Relaxed surfaces of SrCaCrF7 (Pnma)

Miller indices refer to the conventional cell with roughly a = 8.1 Å, b = 7.4 Å, c = 10.0 Å. A slab's termination, or an adsorbate's site, needn't be the most stable one. Unless it was free, the lattice is the bulk crystal's, which may come from another functional.

A (013) slab (16 Ca, 16 Cr, 112 F and 16 Sr atoms, net moment 48 μB), relaxed in r2SCAN+U:
160
Lattice="7.9356 0 0 0 24.0066 0 0 0 27.4739" pbc="T T F"
F 0.458 13.873 7.894
F 7.377 23.027 7.96
F 6.08 3.257 8.201
F 5.728 15.485 8.189
F 3.893 4.772 8.339
F 0.02 17.004 8.27
F 1.115 1.587 8.567
F 2.518 7.899 8.605
F 6.636 9.079 8.615
F 1.416 19.976 8.624
F 5.024 21.067 8.639
F 3.177 13.162 8.664
F 3.133 23.81 8.816
Cr 5.664 4.907 8.941
Cr 6.224 17.115 8.933
Sr 6.762 1.009 8.989
F 7.499 5.332 8.997
F 0.944 11.554 9.01
Sr 5.557 13.31 9.085
F 4.394 17.532 9.064
Ca 7.184 21.223 9.166
Ca 3.01 21.442 9.323
Ca 4.56 8.923 9.385
Ca 0.792 9.358 9.363
Cr 1.408 13.377 9.377
Sr 2.002 17.694 9.415
Cr 2.697 1.466 9.513
Sr 1.936 5.646 9.466
F 5.208 6.688 9.567
F 6.695 18.858 9.588
F 1.92 15.194 10.017
F 4.498 1.7 10.081
F 2.293 3.239 10.197
F 5.505 11.115 10.257
F 7.632 13.642 10.335
F 2.789 9.815 10.433
F 1.061 22.043 10.377
F 6.176 23.193 10.384
F 5.357 4.397 10.703
F 6.609 16.486 10.661
F 0.729 7.454 10.801
F 3.171 19.531 10.793
F 2.026 0.894 11.143
F 2.14 12.883 11.148
F 7.144 2.151 11.237
F 4.921 14.261 11.242
F 7.931 10.168 11.311
F 3.795 22.219 11.327
F 5.509 8.791 11.428
F 6.302 20.881 11.423
F 3.094 6.521 11.549
F 0.9 18.504 11.602
F 0.927 5.065 11.796
F 3.068 17.099 11.781
Cr 6.17 10.518 11.98
Cr 5.556 22.529 12.024
Ca 2.92 14.77 12.126
Sr 6.457 18.604 12.071
Ca 5.102 2.522 12.166
Sr 5.505 6.52 12.151
Ca 6.913 14.581 12.228
Ca 1.101 2.767 12.255
Cr 2.586 18.828 12.448
Cr 1.417 6.8 12.467
Sr 2.092 10.888 12.49
Sr 1.693 22.844 12.51
F 4.932 0.272 12.577
F 6.765 12.248 12.56
F 4.545 10.922 12.843
F 7.17 22.99 12.892
F 3.142 3.172 13.149
F 1.992 8.49 13.136
F 0.928 15.252 13.136
F 4.324 19.051 13.235
F 2.01 20.515 13.162
F 5.874 4.48 13.331
F 7.644 7.032 13.294
F 6.145 16.547 13.374
F 1.063 0.941 13.744
F 6.738 9.766 13.657
F 5.031 21.757 13.73
F 2.771 12.933 13.816
F 2.177 6.152 14.1
F 1.906 18.219 14.143
F 0.357 3.648 14.239
F 3.677 15.666 14.18
F 5.977 2.183 14.312
F 4.896 7.446 14.338
F 5.96 14.208 14.338
F 7.109 19.526 14.325
F 0.578 11.777 14.631
F 3.203 23.715 14.582
F 2.797 10.451 14.914
F 0.965 22.427 14.897
Cr 6.554 3.871 15.026
Sr 6.06 11.811 14.984
Cr 5.384 15.898 15.007
Sr 5.66 23.861 14.964
Ca 2.945 8.117 15.246
Ca 5.069 19.931 15.219
Ca 6.888 7.928 15.348
Sr 1.537 16.178 15.323
Ca 1.134 20.176 15.308
Cr 1.589 0.169 15.45
Sr 2.489 4.094 15.403
Cr 2.203 12.18 15.494
F 7.036 5.6 15.693
F 4.895 17.634 15.678
F 4.868 4.194 15.872
F 7.062 16.177 15.925
F 1.541 13.907 16.046
F 7.763 0.479 16.147
F 2.334 1.818 16.051
F 0.953 8.437 16.232
F 3.963 12.531 16.163
F 3.176 20.547 16.237
F 6.108 9.816 16.326
F 5.994 21.804 16.331
F 7.139 3.168 16.681
F 4.697 15.244 16.673
F 2.641 6.213 16.813
F 1.389 18.301 16.771
F 6.757 12.883 17.04
F 5.028 0.655 17.097
F 3.665 9.057 17.139
F 2.208 23.512 17.09
F 1.537 11.583 17.217
F 6.261 19.46 17.277
F 0.531 20.999 17.393
F 5.888 7.504 17.457
F 2.727 3.841 17.886
F 1.24 16.01 17.907
Sr 5.904 17.052 18.008
Cr 6.665 21.232 17.961
Sr 5.97 5.005 18.059
Cr 5.376 9.322 18.097
Ca 4.76 13.34 18.111
Ca 0.592 13.775 18.089
Ca 6.978 1.257 18.151
Ca 3.217 1.475 18.307
F 0.426 5.166 18.41
Sr 1.59 9.389 18.389
Cr 2.256 5.583 18.541
F 4.911 11.144 18.464
F 3.531 17.366 18.477
Cr 1.696 17.791 18.533
Sr 2.794 21.69 18.485
F 7.101 22.895 18.658
F 1.056 1.632 18.835
F 5.384 2.723 18.85
F 7.145 9.537 18.81
F 2.669 13.619 18.859
F 6.485 14.8 18.869
F 5.083 21.111 18.907
F 7.861 17.926 19.135
F 3.988 5.694 19.204
F 1.76 7.213 19.285
F 2.112 19.441 19.273
F 3.409 23.678 19.514
F 4.426 8.825 19.579
